Relaxed structures: In0.3125Ga0.6875As/AlAs0.75P0.25 on In0.25Al0.75As(001)

Each layer is strained to the substrate's lattice, and an alloy is one quasirandom cell.

Bulk AlAs0.75P0.25, strained in its (001) plane (16 Al, 12 As and 4 P atoms), relaxed in r2SCAN+rVV10:
32
Lattice="8.1614 0 0 0 8.1614 0 0 0 10.9063" pbc="T T T"
Al 4.09 0 0.671
Al 4.13 4.081 0.706
Al 8.111 4.087 0.716
Al 8.152 8.155 0.681
As 2.047 4.089 2.056
P 6.113 4.089 2.057
As 2.048 8.153 2.06
As 6.114 8.154 2.062
Al 2.044 2.043 3.433
Al 6.117 2.084 3.377
Al 6.079 6.078 3.412
Al 2.085 6.117 3.468
As 4.103 2.047 4.789
As 8.138 2.048 4.785
P 4.105 6.113 4.785
As 8.14 6.114 4.78
Al 4.128 4.124 6.135
Al 4.134 8.118 6.124
Al 8.114 4.084 6.169
Al 8.108 8.158 6.158
As 2.048 4.088 7.481
P 6.113 4.088 7.488
As 2.048 8.154 7.48
P 6.113 8.154 7.487
Al 6.114 2.04 8.779
Al 6.121 6.121 8.79
Al 2.046 2.047 8.858
Al 2.04 6.115 8.869
As 4.103 2.049 10.21
As 8.138 2.049 10.211
As 4.104 6.113 10.211
As 8.138 6.113 10.212

A superlattice of the two layers (24 Al, 42 As, 15 Ga, 9 In and 6 P atoms), relaxed in r2SCAN:
96
Lattice="8.1614 0 0 0 8.1614 0 0 0 33.7883" pbc="T T T"
In 4.061 8.106 0.742
In 0.03 4.099 0.8
Ga 4.053 4.141 0.765
In 0.022 8.141 0.776
As 6.019 4.18 2.222
As 2.141 4.089 2.335
As 6.113 8.066 2.308
As 2.051 0.001 2.402
In 6.098 2.063 3.734
Ga 6.102 6.103 3.718
Ga 2.071 2.056 3.761
Ga 2.058 6.112 3.754
As 4.101 6.12 5.139
As 8.139 6.105 5.112
As 0.087 2.05 5.212
As 3.998 2.041 5.256
Ga 4.083 4.115 6.562
Ga 8.158 4.109 6.553
Ga 4.083 8.126 6.564
Ga 8.157 8.128 6.556
As 2.039 4.18 7.897
As 2.05 8.059 7.919
As 6.106 0.002 7.98
As 6.12 4.08 7.958
In 2.059 2.053 9.385
Ga 6.1 2.057 9.383
Ga 2.056 6.104 9.364
Ga 6.104 6.107 9.369
As 0.012 6.122 10.697
As 8.062 2.035 10.817
As 4.065 6.037 10.786
As 4.175 2.135 10.906
In 0.005 4.12 12.343
Ga 4.083 4.124 12.341
In 0.011 8.118 12.354
In 4.075 8.128 12.351
As 6.029 4.201 13.815
As 2.134 4.084 13.863
As 6.123 8.047 13.916
As 2.044 0.005 13.981
Ga 2.06 2.076 15.32
In 6.112 2.068 15.303
Ga 2.061 6.093 15.312
Ga 6.102 6.098 15.34
As 0.005 6.087 16.703
As 4.076 6.106 16.741
As 0.093 2.07 16.792
As 3.996 2.056 16.812
Al 0.024 8.136 18.089
Al 4.06 8.147 18.111
Al 4.101 4.096 18.161
Al 8.143 4.105 18.164
As 6.124 8.151 19.448
As 2.047 4.108 19.528
P 6.117 4.092 19.466
As 2.041 8.132 19.514
Al 6.121 2.081 20.778
Al 6.082 6.082 20.82
Al 2.042 2.04 20.858
Al 2.086 6.12 20.926
As 4.11 2.044 22.196
As 8.134 2.046 22.195
P 4.119 6.115 22.207
As 8.13 6.115 22.203
Al 4.133 4.12 23.544
Al 4.14 8.12 23.534
Al 8.11 4.082 23.576
Al 8.104 8.16 23.566
As 2.046 4.087 24.882
P 6.116 4.086 24.894
As 2.047 8.154 24.877
P 6.115 8.155 24.889
Al 6.117 2.037 26.173
Al 6.124 6.124 26.184
Al 2.043 2.043 26.252
Al 2.037 6.117 26.263
As 4.107 2.044 27.585
As 8.134 2.037 27.605
As 4.106 6.116 27.592
As 8.135 6.123 27.61
Al 4.097 0.003 28.952
Al 4.136 4.076 28.97
Al 8.103 4.084 28.992
Al 8.143 8.157 29
As 2.05 4.079 30.29
P 6.107 4.085 30.333
As 2.069 8.16 30.34
As 6.09 8.155 30.383
Al 2.062 2.064 31.691
Al 6.095 2.105 31.681
Al 2.105 6.093 31.693
Al 6.052 6.054 31.707
As 8.16 2.051 32.998
As 0.013 6.109 32.955
As 4.078 2.148 33.098
P 4.062 6.014 33.059
